Relaxed structures from a DFT study of O at the coincidence interface of Rh(111) with two sheets of graphene

They can include metastable forms and reference structures, such as a clean host or a free molecule. Learned potentials proposed many of the starting structures, and made any amorphous part.

A periodic cell (C64ORh91), relaxed in r2SCAN+rVV10 with the first 45 atoms held:
156
Lattice="9.3746 2.3196 0 -6.6962 6.9589 0 0 0 22.1977" pbc="T T T"
C -3.356 3.497 15.655
C 5.347 3.485 15.655
C 4 3.873 15.656
C 6.356 4.457 15.656
C 3.663 5.233 15.655
C 4.673 6.205 15.656
C 5.68 2.144 15.91
C 3.005 2.914 15.913
C 7.684 4.075 15.913
C -2.361 4.456 15.91
C 2.336 5.615 15.91
C 4.34 7.546 15.913
C 4.676 1.186 16.094
C 3.344 1.572 16.113
C 7.012 1.767 16.105
C -0.698 2.72 16.113
C 8.012 2.727 16.094
C 1.674 3.304 16.094
C -1.03 4.066 16.094
C 1.343 4.65 16.105
C -2.7 5.798 16.105
C -4.032 6.185 16.094
C 2.008 6.963 16.094
C 3.008 7.923 16.113
C 2.346 0.584 16.37
C 0.992 0.979 16.419
C 0.657 2.349 16.37
C 9.347 2.323 16.37
C -0.012 5.023 16.354
C -0.347 6.391 16.391
C -1.7 6.785 16.354
C 0.67 7.366 16.354
Rh 0.968 2.531 18.628
Rh 9.034 2.502 18.628
Rh -0.329 4.842 18.623
Rh -4.348 7.182 18.628
Rh -1.699 7.15 18.623
Rh 0.985 7.182 18.623
Rh -1.703 2.513 18.7
Rh 3.668 2.546 18.7
Rh 6.334 2.536 18.697
Rh -3.027 4.827 18.697
Rh 5.01 4.845 18.724
Rh 2.348 4.853 18.697
Rh 3.69 7.157 18.7
Rh 0.987 0.972 0.799
Rh 3.673 0.971 0.794
Rh -3.031 3.292 0.794
Rh -0.354 3.297 0.793
Rh 2.328 3.292 0.797
Rh 5.008 3.293 0.796
Rh 7.683 3.292 0.797
Rh -4.368 5.61 0.796
Rh -1.691 5.611 0.789
Rh 0.988 5.61 0.788
Rh 3.667 5.609 0.794
Rh -0.35 7.931 0.788
Rh 2.323 7.926 0.793
Rh -1.691 2.513 2.986
Rh 0.987 2.514 2.988
Rh 3.662 2.515 2.985
Rh 6.344 2.51 2.982
Rh 9.023 2.515 2.987
Rh -3.032 4.841 2.982
Rh -0.354 4.835 2.98
Rh 2.321 4.835 2.982
Rh 5.003 4.835 2.979
Rh -4.372 7.158 2.986
Rh -1.694 7.157 2.98
Rh 0.988 7.154 2.981
Rh 3.666 7.157 2.986
Rh -0.361 1.74 5.176
Rh 2.317 1.745 5.173
Rh 5.008 1.745 5.171
Rh -1.694 4.057 5.172
Rh 0.98 4.067 5.171
Rh 3.661 4.061 5.175
Rh 6.34 4.062 5.175
Rh -5.711 6.378 5.177
Rh -3.032 6.372 5.17
Rh -0.355 6.381 5.175
Rh 2.324 6.38 5.178
Rh 4.999 6.372 5.171
Rh 0.989 8.699 5.171
Rh 0.987 0.968 7.335
Rh 3.66 0.962 7.3
Rh -3.04 3.28 7.336
Rh -0.359 3.288 7.331
Rh 2.318 3.281 7.335
Rh 4.999 3.278 7.342
Rh 7.681 3.283 7.336
Rh -4.372 5.599 7.336
Rh -1.703 5.606 7.337
Rh 0.98 5.607 7.339
Rh 3.659 5.599 7.341
Rh -0.358 7.929 7.339
Rh 2.324 7.924 7.338
Rh -1.698 2.509 9.494
Rh 0.94 2.525 9.479
Rh 6.376 2.526 9.488
Rh 9.022 2.503 9.493
Rh 3.646 2.584 9.514
Rh -3.038 4.792 9.481
Rh -0.362 4.829 9.491
Rh 2.31 4.825 9.495
Rh 4.994 4.825 9.509
Rh -4.449 7.099 9.511
Rh -1.621 7.112 9.518
Rh 0.987 7.143 9.491
Rh 3.652 7.141 9.497
O 3.654 0.953 10.58
C 5.011 4.961 12.524
C -1.683 1.869 12.64
C -2.017 3.226 12.634
C -3.357 3.616 12.58
C 5.343 3.603 12.627
C 3.669 5.349 12.575
C 3.337 6.706 12.642
C -0.346 1.484 12.75
C 6.684 3.219 12.664
C 2.666 4.38 12.661
C 1.328 4.771 12.745
C -3.69 4.967 12.718
C -5.032 5.353 12.727
C 1.997 7.089 12.748
C -0.011 0.131 12.784
C 7.017 1.87 12.791
C 0.66 2.449 12.783
C 4.343 2.641 12.799
C 3.003 3.028 12.773
C 0.324 3.804 12.763
C -1.016 4.192 12.753
C 0.993 6.124 12.797
C 1.662 8.442 12.775
C 1.999 2.063 12.874
C -1.35 5.542 12.872
C -2.691 5.929 12.903
C -0.344 6.509 12.909
C -5.367 6.702 12.853
C -0.682 7.865 12.915
C 2.331 0.709 12.966
C 4.677 1.295 12.973
C -3.025 7.281 13.021
Rh -0.341 1.745 20.837
Rh 2.322 1.742 20.837
Rh 5.008 1.734 20.827
Rh -1.678 4.076 20.827
Rh 0.984 4.055 20.817
Rh 3.659 4.059 20.838
Rh 6.358 4.062 20.837
Rh -5.709 6.398 20.838
Rh -3.037 6.399 20.818
Rh -0.35 6.388 20.818
Rh 2.316 6.393 20.828
Rh 5.005 6.4 20.836
Rh 1.003 8.708 20.817

A periodic cell (C64ORh91), relaxed in r2SCAN+rVV10 with the first 45 atoms held:
156
Lattice="9.3746 2.3196 0 -6.6962 6.9589 0 0 0 22.1977" pbc="T T T"
C -3.356 3.497 15.655
C 5.347 3.485 15.655
C 4 3.873 15.656
C 6.356 4.457 15.656
C 3.663 5.233 15.655
C 4.673 6.205 15.656
C 5.68 2.144 15.91
C 3.005 2.914 15.913
C 7.684 4.075 15.913
C -2.361 4.456 15.91
C 2.336 5.615 15.91
C 4.34 7.546 15.913
C 4.676 1.186 16.094
C 3.344 1.572 16.113
C 7.012 1.767 16.105
C -0.698 2.72 16.113
C 8.012 2.727 16.094
C 1.674 3.304 16.094
C -1.03 4.066 16.094
C 1.343 4.65 16.105
C -2.7 5.798 16.105
C -4.032 6.185 16.094
C 2.008 6.963 16.094
C 3.008 7.923 16.113
C 2.346 0.584 16.37
C 0.992 0.979 16.419
C 0.657 2.349 16.37
C 9.347 2.323 16.37
C -0.012 5.023 16.354
C -0.347 6.391 16.391
C -1.7 6.785 16.354
C 0.67 7.366 16.354
Rh 0.968 2.531 18.628
Rh 9.034 2.502 18.628
Rh -0.329 4.842 18.623
Rh -4.348 7.182 18.628
Rh -1.699 7.15 18.623
Rh 0.985 7.182 18.623
Rh -1.703 2.513 18.7
Rh 3.668 2.546 18.7
Rh 6.334 2.536 18.697
Rh -3.027 4.827 18.697
Rh 5.01 4.845 18.724
Rh 2.348 4.853 18.697
Rh 3.69 7.157 18.7
Rh 0.993 0.982 0.801
Rh 3.676 0.983 0.792
Rh -3.028 3.303 0.793
Rh -0.35 3.308 0.796
Rh 2.332 3.304 0.799
Rh 5.011 3.305 0.794
Rh 7.687 3.304 0.797
Rh -4.365 5.621 0.792
Rh -1.689 5.623 0.791
Rh 0.99 5.622 0.79
Rh 3.671 5.622 0.797
Rh -0.347 7.942 0.788
Rh 2.327 7.938 0.793
Rh -1.686 2.53 2.987
Rh 0.988 2.532 2.991
Rh 3.666 2.532 2.986
Rh 6.35 2.529 2.984
Rh 9.025 2.536 2.989
Rh 2.325 4.85 2.984
Rh 5.008 4.847 2.981
Rh -3.022 4.854 2.978
Rh -0.348 4.851 2.984
Rh -4.368 7.178 2.983
Rh -1.684 7.175 2.982
Rh 0.992 7.172 2.981
Rh 3.667 7.172 2.982
Rh -0.35 1.755 5.183
Rh 2.327 1.759 5.182
Rh 5.006 1.764 5.178
Rh -1.691 4.087 5.18
Rh 0.99 4.083 5.175
Rh 3.675 4.088 5.18
Rh 6.348 4.082 5.179
Rh -5.707 6.386 5.159
Rh -3.039 6.409 5.155
Rh -0.357 6.403 5.179
Rh 2.335 6.4 5.178
Rh 5.023 6.406 5.155
Rh 0.989 8.718 5.178
Rh 0.993 0.996 7.344
Rh 3.668 0.987 7.335
Rh -3.032 3.31 7.342
Rh -0.349 3.309 7.325
Rh 2.331 3.312 7.325
Rh 5.007 3.311 7.343
Rh 7.687 3.312 7.344
Rh -4.368 5.629 7.325
Rh -1.688 5.625 7.346
Rh 0.988 5.631 7.324
Rh 3.663 5.63 7.346
Rh -0.35 7.949 7.342
Rh 2.331 7.951 7.336
Rh -1.732 2.514 9.498
Rh 0.999 2.459 9.53
Rh 3.711 2.51 9.492
Rh 6.351 2.535 9.5
Rh 9.036 2.543 9.49
Rh -3.032 4.867 9.487
Rh -0.431 4.895 9.533
Rh 2.385 4.902 9.525
Rh 4.993 4.858 9.5
Rh -4.37 7.18 9.483
Rh -1.686 7.169 9.487
Rh 0.992 7.226 9.486
Rh 3.668 7.177 9.489
O 0.974 4.086 10.613
C 4.83 4.623 12.536
C 6.51 2.881 12.606
C 5.168 3.268 12.579
C -3.867 4.625 12.6
C 5.844 5.591 12.551
C 4.163 7.33 12.617
C 4.162 2.304 12.676
C -2.189 2.886 12.66
C 7.517 3.85 12.665
C 3.489 5.008 12.677
C -2.862 5.588 12.718
C -5.545 6.363 12.708
C 3.157 6.362 12.687
C -3.2 6.942 12.742
C -2.196 7.908 12.738
C 0.146 8.488 12.729
C 2.491 9.069 12.732
C -0.522 1.146 12.781
C 2.825 2.693 12.805
C 1.82 6.747 12.817
C -4.541 7.331 12.752
C -0.857 7.521 12.793
C 1.485 8.101 12.753
C 1.821 1.724 12.859
C 0.48 2.11 12.915
C -1.19 3.847 12.864
C 2.494 4.047 12.871
C -1.526 5.201 12.851
C -0.522 6.17 12.918
C 0.144 3.461 13.01
C 1.157 4.431 13.029
C 0.82 5.784 12.967
Rh 5.011 1.741 20.827
Rh -0.339 1.753 20.837
Rh 2.323 1.751 20.837
Rh -1.674 4.083 20.828
Rh 0.986 4.062 20.82
Rh 3.66 4.067 20.837
Rh 6.36 4.07 20.837
Rh -5.708 6.405 20.836
Rh -3.034 6.406 20.817
Rh -0.347 6.394 20.817
Rh 2.318 6.398 20.828
Rh 5.007 6.405 20.836
Rh 1.005 8.716 20.818

A periodic cell (C64ORh91), relaxed in r2SCAN+rVV10 with the first 45 atoms held:
156
Lattice="9.3746 2.3196 0 -6.6962 6.9589 0 0 0 22.1977" pbc="T T T"
C -3.356 3.497 15.655
C 5.347 3.485 15.655
C 4 3.873 15.656
C 6.356 4.457 15.656
C 3.663 5.233 15.655
C 4.673 6.205 15.656
C 5.68 2.144 15.91
C 3.005 2.914 15.913
C 7.684 4.075 15.913
C -2.361 4.456 15.91
C 2.336 5.615 15.91
C 4.34 7.546 15.913
C 4.676 1.186 16.094
C 3.344 1.572 16.113
C 7.012 1.767 16.105
C -0.698 2.72 16.113
C 8.012 2.727 16.094
C 1.674 3.304 16.094
C -1.03 4.066 16.094
C 1.343 4.65 16.105
C -2.7 5.798 16.105
C -4.032 6.185 16.094
C 2.008 6.963 16.094
C 3.008 7.923 16.113
C 2.346 0.584 16.37
C 0.992 0.979 16.419
C 0.657 2.349 16.37
C 9.347 2.323 16.37
C -0.012 5.023 16.354
C -0.347 6.391 16.391
C -1.7 6.785 16.354
C 0.67 7.366 16.354
Rh 0.968 2.531 18.628
Rh 9.034 2.502 18.628
Rh -0.329 4.842 18.623
Rh -4.348 7.182 18.628
Rh -1.699 7.15 18.623
Rh 0.985 7.182 18.623
Rh -1.703 2.513 18.7
Rh 3.668 2.546 18.7
Rh 6.334 2.536 18.697
Rh -3.027 4.827 18.697
Rh 5.01 4.845 18.724
Rh 2.348 4.853 18.697
Rh 3.69 7.157 18.7
Rh 0.986 0.982 0.796
Rh 3.67 0.98 0.793
Rh -3.034 3.302 0.792
Rh -0.356 3.307 0.794
Rh 2.326 3.302 0.795
Rh 5.005 3.302 0.792
Rh 7.68 3.301 0.795
Rh -4.37 5.619 0.794
Rh -1.694 5.621 0.785
Rh 0.985 5.62 0.787
Rh 3.665 5.619 0.793
Rh -0.353 7.94 0.786
Rh 2.322 7.936 0.792
Rh -1.695 2.526 2.983
Rh 0.981 2.528 2.984
Rh 3.656 2.529 2.982
Rh 6.342 2.526 2.979
Rh 9.019 2.529 2.986
Rh -0.356 4.848 2.979
Rh 2.318 4.848 2.978
Rh 4.999 4.847 2.977
Rh -3.035 4.854 2.979
Rh -4.377 7.173 2.985
Rh -1.696 7.171 2.977
Rh 0.984 7.169 2.978
Rh 3.661 7.172 2.982
Rh -0.362 1.757 5.175
Rh 2.319 1.753 5.17
Rh 4.997 1.76 5.172
Rh -1.704 4.077 5.17
Rh 0.971 4.083 5.167
Rh 3.665 4.083 5.166
Rh 6.341 4.078 5.17
Rh -5.72 6.391 5.171
Rh -3.036 6.395 5.168
Rh -0.365 6.403 5.166
Rh 2.317 6.397 5.17
Rh 4.999 6.399 5.169
Rh 0.977 8.716 5.175
Rh 0.981 0.983 7.33
Rh 3.649 0.988 7.331
Rh -3.041 3.304 7.334
Rh -0.361 3.31 7.332
Rh 2.317 3.306 7.296
Rh 4.994 3.31 7.333
Rh 7.676 3.306 7.339
Rh -4.385 5.623 7.329
Rh -1.706 5.629 7.33
Rh 0.97 5.625 7.328
Rh 3.655 5.62 7.332
Rh -0.366 7.949 7.336
Rh 2.314 7.941 7.333
Rh -1.707 2.535 9.497
Rh 0.888 2.479 9.505
Rh 3.725 2.497 9.511
Rh 6.339 2.53 9.495
Rh 9.01 2.521 9.492
Rh -3.046 4.862 9.487
Rh -0.404 4.875 9.473
Rh 2.298 4.934 9.498
Rh 5.021 4.873 9.489
Rh -4.38 7.136 9.475
Rh -1.702 7.18 9.488
Rh 0.972 7.174 9.486
Rh 3.65 7.169 9.494
O 2.287 3.3 10.557
C 5.851 5.581 12.545
C -2.179 2.876 12.616
C 6.519 2.872 12.635
C 7.528 3.841 12.645
C -3.858 4.616 12.594
C 4.84 4.612 12.589
C 4.174 7.322 12.622
C 5.177 3.258 12.658
C 3.502 4.999 12.723
C -2.853 5.58 12.708
C -5.533 6.355 12.724
C 3.168 6.353 12.684
C 1.497 8.093 12.742
C 0.158 8.48 12.74
C 2.502 9.061 12.735
C -0.509 1.137 12.76
C 4.175 2.296 12.813
C -1.177 3.84 12.766
C -1.514 5.192 12.785
C 1.832 6.741 12.784
C -3.189 6.932 12.796
C -4.528 7.321 12.815
C -0.846 7.513 12.802
C -2.185 7.9 12.816
C 1.835 1.714 12.938
C 0.495 2.101 12.889
C 2.843 2.682 12.946
C 0.159 3.455 12.904
C 2.508 4.039 12.924
C 0.83 5.774 12.88
C -0.511 6.16 12.855
C 1.166 4.423 12.951
Rh 2.32 1.748 20.835
Rh 5.007 1.74 20.827
Rh -0.342 1.751 20.837
Rh -1.678 4.082 20.826
Rh 0.983 4.061 20.817
Rh 3.657 4.065 20.836
Rh 6.357 4.068 20.836
Rh -5.71 6.403 20.836
Rh -3.038 6.404 20.817
Rh -0.351 6.393 20.816
Rh 2.314 6.398 20.827
Rh 5.004 6.405 20.835
Rh 1.002 8.714 20.817

A periodic cell (C64ORh90), relaxed in r2SCAN+rVV10 with the first 45 atoms held:
155
Lattice="9.3746 2.3196 0 -6.6962 6.9589 0 0 0 22.1977" pbc="T T T"
C -3.356 3.497 15.655
C 5.347 3.485 15.655
C 4 3.873 15.656
C 6.356 4.457 15.656
C 3.663 5.233 15.655
C 4.673 6.205 15.656
C 5.68 2.144 15.91
C 3.005 2.914 15.913
C 7.684 4.075 15.913
C -2.361 4.456 15.91
C 2.336 5.615 15.91
C 4.34 7.546 15.913
C 4.676 1.186 16.094
C 3.344 1.572 16.113
C 7.012 1.767 16.105
C -0.698 2.72 16.113
C 8.012 2.727 16.094
C 1.674 3.304 16.094
C -1.03 4.066 16.094
C 1.343 4.65 16.105
C -2.7 5.798 16.105
C -4.032 6.185 16.094
C 2.008 6.963 16.094
C 3.008 7.923 16.113
C 2.346 0.584 16.37
C 0.992 0.979 16.419
C 0.657 2.349 16.37
C 9.347 2.323 16.37
C -0.012 5.023 16.354
C -0.347 6.391 16.391
C -1.7 6.785 16.354
C 0.67 7.366 16.354
Rh 0.968 2.531 18.628
Rh 9.034 2.502 18.628
Rh -0.329 4.842 18.623
Rh -4.348 7.182 18.628
Rh -1.699 7.15 18.623
Rh 0.985 7.182 18.623
Rh -1.703 2.513 18.7
Rh 3.668 2.546 18.7
Rh 6.334 2.536 18.697
Rh -3.027 4.827 18.697
Rh 5.01 4.845 18.724
Rh 2.348 4.853 18.697
Rh 3.69 7.157 18.7
Rh 0.992 0.983 0.806
Rh 3.675 0.981 0.807
Rh -3.032 3.303 0.803
Rh -0.353 3.307 0.801
Rh 2.331 3.302 0.805
Rh 5.01 3.303 0.802
Rh 7.685 3.303 0.805
Rh -4.366 5.622 0.81
Rh -1.69 5.621 0.802
Rh 0.99 5.62 0.796
Rh 3.669 5.62 0.802
Rh -0.348 7.939 0.797
Rh 2.327 7.937 0.803
Rh -1.689 2.529 2.999
Rh 0.985 2.533 2.998
Rh 3.664 2.534 2.997
Rh 6.348 2.53 2.994
Rh 9.025 2.531 2.998
Rh -0.352 4.849 2.991
Rh 2.323 4.849 2.999
Rh 5.004 4.849 2.993
Rh -3.035 4.852 3.004
Rh -4.371 7.179 3.01
Rh -1.685 7.17 2.996
Rh 0.993 7.169 2.99
Rh 3.666 7.17 2.997
Rh -0.355 1.757 5.191
Rh 2.324 1.76 5.189
Rh 4.999 1.77 5.184
Rh -1.692 4.077 5.193
Rh 0.987 4.08 5.191
Rh 3.661 4.084 5.198
Rh 6.34 4.08 5.196
Rh -5.709 6.396 5.195
Rh -3.034 6.4 5.198
Rh -0.364 6.407 5.176
Rh 2.33 6.398 5.191
Rh 5.008 6.399 5.19
Rh 0.985 8.718 5.189
Rh 0.988 0.991 7.345
Rh 3.658 0.999 7.344
Rh 1.007 5.619 7.333
Rh -0.357 7.947 7.348
Rh -3.032 3.308 7.362
Rh -0.336 3.317 7.358
Rh 2.324 3.341 7.397
Rh 4.991 3.315 7.367
Rh 7.682 3.303 7.354
Rh -4.368 5.619 7.358
Rh -1.685 5.63 7.353
Rh 3.642 5.605 7.399
Rh 2.331 7.925 7.353
Rh -1.69 2.533 9.512
Rh 0.978 2.486 9.484
Rh 3.66 2.529 9.5
Rh 6.344 2.524 9.52
Rh 9.034 2.528 9.503
Rh -0.368 4.81 9.507
Rh -3.01 4.86 9.521
Rh 5.011 4.855 9.511
Rh -4.371 7.172 9.504
Rh -1.726 7.208 9.493
Rh 1.021 7.229 9.498
Rh 3.715 7.179 9.492
O 1.066 5.599 10.421
C 5.098 4.753 12.444
C -3.266 3.403 12.519
C 5.436 3.395 12.524
C 3.753 5.141 12.541
C -1.595 1.66 12.645
C 4.432 2.429 12.593
C 3.089 2.821 12.616
C -1.927 3.016 12.624
C 6.775 3.009 12.625
C -3.601 4.755 12.584
C -4.946 5.141 12.605
C 3.419 6.494 12.635
C -0.258 1.273 12.724
C 2.087 1.853 12.698
C 0.749 2.241 12.743
C 2.752 4.176 12.661
C -2.597 5.718 12.733
C -5.279 6.492 12.693
C -6.619 6.878 12.736
C -2.933 7.071 12.732
C -4.273 7.458 12.689
C -1.928 8.038 12.733
C 0.416 3.594 12.827
C -0.925 3.98 12.791
C 2.089 6.878 12.834
C -0.591 7.652 12.849
C 1.752 8.231 12.813
C 0.412 8.619 12.788
C 1.424 4.559 12.856
C -1.26 5.333 12.852
C 1.088 5.912 12.942
C -0.255 6.299 12.956
Rh 2.323 1.749 20.84
Rh 5.01 1.74 20.833
Rh -0.34 1.751 20.842
Rh -1.678 4.084 20.834
Rh 0.985 4.062 20.822
Rh 3.659 4.066 20.842
Rh 6.36 4.07 20.843
Rh -5.707 6.403 20.843
Rh -3.035 6.405 20.826
Rh -0.349 6.395 20.821
Rh 2.316 6.398 20.832
Rh 5.006 6.406 20.839
Rh 1.004 8.715 20.824

A periodic cell (C64Rh91), relaxed in r2SCAN+rVV10 with the first 45 atoms held:
155
Lattice="9.3746 2.3196 0 -6.6962 6.9589 0 0 0 22.1977" pbc="T T T"
C -3.356 3.497 15.655
C 5.347 3.485 15.655
C 4 3.873 15.656
C 6.356 4.457 15.656
C 3.663 5.233 15.655
C 4.673 6.205 15.656
C 5.68 2.144 15.91
C 3.005 2.914 15.913
C 7.684 4.075 15.913
C -2.361 4.456 15.91
C 2.336 5.615 15.91
C 4.34 7.546 15.913
C 4.676 1.186 16.094
C 3.344 1.572 16.113
C 7.012 1.767 16.105
C -0.698 2.72 16.113
C 8.012 2.727 16.094
C 1.674 3.304 16.094
C -1.03 4.066 16.094
C 1.343 4.65 16.105
C -2.7 5.798 16.105
C -4.032 6.185 16.094
C 2.008 6.963 16.094
C 3.008 7.923 16.113
C 2.346 0.584 16.37
C 0.992 0.979 16.419
C 0.657 2.349 16.37
C 9.347 2.323 16.37
C -0.012 5.023 16.354
C -0.347 6.391 16.391
C -1.7 6.785 16.354
C 0.67 7.366 16.354
Rh 0.968 2.531 18.628
Rh 9.034 2.502 18.628
Rh -0.329 4.842 18.623
Rh -4.348 7.182 18.628
Rh -1.699 7.15 18.623
Rh 0.985 7.182 18.623
Rh -1.703 2.513 18.7
Rh 3.668 2.546 18.7
Rh 6.334 2.536 18.697
Rh -3.027 4.827 18.697
Rh 5.01 4.845 18.724
Rh 2.348 4.853 18.697
Rh 3.69 7.157 18.7
Rh 0.991 0.979 0.809
Rh 3.676 0.978 0.805
Rh -3.028 3.299 0.806
Rh -0.35 3.304 0.805
Rh 2.332 3.299 0.808
Rh 5.011 3.299 0.805
Rh 7.686 3.298 0.808
Rh -4.365 5.616 0.808
Rh -1.687 5.618 0.799
Rh 0.991 5.617 0.8
Rh 3.67 5.615 0.805
Rh -0.347 7.937 0.8
Rh 2.327 7.932 0.805
Rh -1.687 2.523 3.002
Rh 0.989 2.524 3.003
Rh 3.666 2.526 3.002
Rh 6.35 2.522 2.998
Rh 9.028 2.525 3.003
Rh -3.026 4.849 2.998
Rh -0.35 4.844 2.997
Rh 2.326 4.844 2.998
Rh 5.008 4.845 2.996
Rh -4.368 7.167 3.003
Rh -1.688 7.167 2.998
Rh 0.993 7.164 2.997
Rh 3.671 7.167 3.002
Rh -0.351 1.753 5.198
Rh 2.33 1.755 5.198
Rh 5.008 1.754 5.197
Rh -1.689 4.073 5.196
Rh 0.99 4.075 5.196
Rh 3.669 4.075 5.197
Rh 6.345 4.073 5.197
Rh -5.705 6.391 5.198
Rh -3.026 6.392 5.196
Rh -0.349 6.393 5.196
Rh 2.33 6.392 5.197
Rh 5.009 6.391 5.197
Rh 0.989 8.711 5.195
Rh 0.989 0.98 7.359
Rh 3.668 0.98 7.361
Rh -3.029 3.298 7.367
Rh -0.349 3.299 7.361
Rh 2.33 3.299 7.363
Rh 5.007 3.301 7.367
Rh 7.686 3.3 7.363
Rh -4.369 5.618 7.364
Rh -1.69 5.618 7.364
Rh 0.991 5.618 7.364
Rh 3.669 5.618 7.367
Rh -0.35 7.94 7.364
Rh 2.329 7.939 7.361
Rh -1.687 2.526 9.518
Rh 0.983 2.522 9.513
Rh 3.668 2.522 9.518
Rh 6.355 2.521 9.515
Rh 9.029 2.521 9.513
Rh -0.356 4.845 9.51
Rh 2.32 4.838 9.517
Rh 5.007 4.845 9.533
Rh -3.031 4.854 9.516
Rh -4.368 7.17 9.512
Rh -1.687 7.167 9.509
Rh 0.99 7.158 9.509
Rh 3.664 7.165 9.518
C -3.359 3.542 12.548
C 5.343 3.535 12.544
C 5.008 4.892 12.478
C 3.665 5.281 12.542
C -1.687 1.799 12.628
C 4.338 2.569 12.617
C 2.998 2.958 12.626
C 6.682 3.149 12.617
C -2.02 3.154 12.619
C 2.662 4.314 12.612
C -3.694 4.893 12.625
C -5.036 5.28 12.634
C 3.331 6.634 12.617
C -0.015 0.06 12.718
C 2.33 0.639 12.723
C 4.673 1.219 12.746
C -0.35 1.413 12.705
C 7.015 1.799 12.743
C 1.995 1.993 12.705
C 0.656 2.38 12.715
C -1.018 4.12 12.743
C 1.326 4.701 12.739
C -5.371 6.631 12.71
C 1.994 7.019 12.741
C 0.321 3.734 12.751
C -1.353 5.471 12.807
C -2.691 5.857 12.752
C 0.991 6.053 12.8
C -3.027 7.211 12.761
C -0.685 7.792 12.805
C 1.658 8.372 12.754
C -0.349 6.439 12.857
Rh -0.339 1.75 20.843
Rh 2.324 1.747 20.843
Rh 5.011 1.739 20.833
Rh -1.676 4.08 20.833
Rh 0.986 4.06 20.824
Rh 3.661 4.064 20.842
Rh 6.36 4.067 20.843
Rh -5.707 6.401 20.844
Rh -3.035 6.403 20.824
Rh -0.348 6.392 20.824
Rh 2.318 6.397 20.833
Rh 5.007 6.404 20.842
Rh 1.005 8.713 20.824

A slab (C64Rh91), relaxed in r2SCAN+rVV10 with the first 45 atoms held:
155
Lattice="9.3746 2.3196 0 -6.6962 6.9589 0 0 0 32.23" pbc="T T F"
C -3.356 3.497 9.67
C 5.347 3.485 9.67
C 4 3.873 9.671
C 6.356 4.457 9.671
C 3.664 5.233 9.67
C 4.673 6.205 9.671
C 5.68 2.144 9.925
C 3.005 2.914 9.928
C 7.684 4.075 9.928
C -2.361 4.456 9.925
C 2.336 5.615 9.925
C 4.34 7.546 9.928
C 4.676 1.186 10.11
C 3.344 1.572 10.128
C 7.012 1.767 10.12
C -0.698 2.72 10.128
C 8.012 2.727 10.109
C 1.674 3.304 10.109
C -1.03 4.066 10.11
C 1.343 4.65 10.12
C -2.7 5.798 10.12
C -4.032 6.185 10.109
C 2.008 6.963 10.11
C 3.008 7.923 10.128
C 2.346 0.584 10.385
C 0.992 0.979 10.434
C 0.657 2.349 10.385
C 9.347 2.323 10.385
C -0.012 5.023 10.369
C -0.347 6.391 10.406
C -1.7 6.785 10.369
C 0.67 7.366 10.369
Rh 0.968 2.531 12.643
Rh 9.034 2.502 12.643
Rh -0.329 4.842 12.638
Rh -4.348 7.182 12.643
Rh -1.699 7.15 12.638
Rh 0.985 7.182 12.638
Rh -1.703 2.513 12.715
Rh 3.668 2.546 12.715
Rh 6.334 2.536 12.712
Rh -3.027 4.827 12.712
Rh 5.01 4.845 12.739
Rh 2.348 4.853 12.712
Rh 3.69 7.156 12.715
C -3.348 3.532 6.534
C 5.356 3.531 6.527
C 5.021 4.885 6.501
C 3.682 5.272 6.535
C 4.687 1.213 6.65
C -1.675 1.792 6.595
C 7.03 1.793 6.647
C 4.352 2.565 6.579
C 3.012 2.952 6.599
C -2.009 3.146 6.58
C 6.696 3.145 6.577
C -1.006 4.111 6.649
C 2.677 4.305 6.583
C -3.683 4.885 6.591
C -5.023 5.271 6.612
C 3.347 6.625 6.591
C -0.001 0.052 6.677
C 2.343 0.632 6.68
C -0.336 1.406 6.662
C 2.009 1.986 6.665
C 0.669 2.372 6.671
C 0.334 3.725 6.666
C 1.339 4.691 6.651
C -1.34 5.465 6.677
C -2.68 5.851 6.657
C 1.004 6.045 6.677
C -0.335 6.431 6.702
C -5.358 6.624 6.674
C 2.009 7.011 6.656
C -3.014 7.205 6.675
C -0.67 7.785 6.673
C 1.673 8.365 6.672
Rh 5.012 1.739 14.85
Rh -1.675 4.08 14.85
Rh 0.987 4.059 14.841
Rh -3.033 6.402 14.84
Rh -0.346 6.392 14.841
Rh 2.319 6.397 14.85
Rh 1.006 8.713 14.84
Rh -0.337 1.749 14.86
Rh 2.325 1.746 14.86
Rh 3.661 4.064 14.859
Rh 6.361 4.068 14.859
Rh -5.705 6.401 14.86
Rh 5.008 6.404 14.859
Rh 0.992 0.979 17.025
Rh 3.676 0.978 17.021
Rh -3.028 3.3 17.02
Rh -0.35 3.305 17.021
Rh 2.332 3.3 17.024
Rh 5.011 3.3 17.021
Rh 7.686 3.3 17.024
Rh -4.365 5.617 17.024
Rh -1.687 5.619 17.014
Rh 0.992 5.618 17.015
Rh 3.671 5.617 17.021
Rh -0.347 7.938 17.014
Rh 2.327 7.934 17.02
Rh -1.684 2.524 19.219
Rh 0.991 2.524 19.221
Rh 3.668 2.526 19.219
Rh 6.352 2.523 19.214
Rh 9.03 2.527 19.221
Rh -3.024 4.85 19.214
Rh -0.348 4.845 19.213
Rh 2.327 4.846 19.214
Rh 5.01 4.846 19.211
Rh -4.365 7.168 19.221
Rh -1.686 7.167 19.213
Rh 0.994 7.165 19.214
Rh 3.672 7.169 19.219
Rh -0.347 1.754 21.418
Rh 2.333 1.755 21.418
Rh 5.012 1.754 21.413
Rh -1.685 4.073 21.413
Rh 0.993 4.075 21.413
Rh 3.673 4.074 21.413
Rh 6.349 4.073 21.413
Rh -5.702 6.392 21.418
Rh -3.022 6.392 21.413
Rh -0.346 6.393 21.412
Rh 2.333 6.393 21.413
Rh 5.012 6.392 21.413
Rh 0.993 8.711 21.413
Rh 0.993 0.981 23.585
Rh 3.673 0.98 23.585
Rh -3.024 3.3 23.584
Rh -0.346 3.301 23.585
Rh 2.332 3.301 23.586
Rh 5.011 3.3 23.584
Rh 7.689 3.3 23.586
Rh -4.363 5.62 23.586
Rh -1.684 5.62 23.586
Rh 0.993 5.621 23.586
Rh 3.672 5.62 23.583
Rh -0.346 7.939 23.586
Rh 2.332 7.939 23.585
Rh -1.687 2.528 25.734
Rh 0.992 2.529 25.734
Rh 3.67 2.529 25.734
Rh 6.348 2.528 25.734
Rh 9.028 2.529 25.734
Rh -3.025 4.847 25.734
Rh -0.347 4.848 25.735
Rh 2.332 4.849 25.734
Rh 5.01 4.848 25.733
Rh -4.365 7.167 25.734
Rh -1.687 7.168 25.735
Rh 0.993 7.168 25.735
Rh 3.671 7.168 25.734
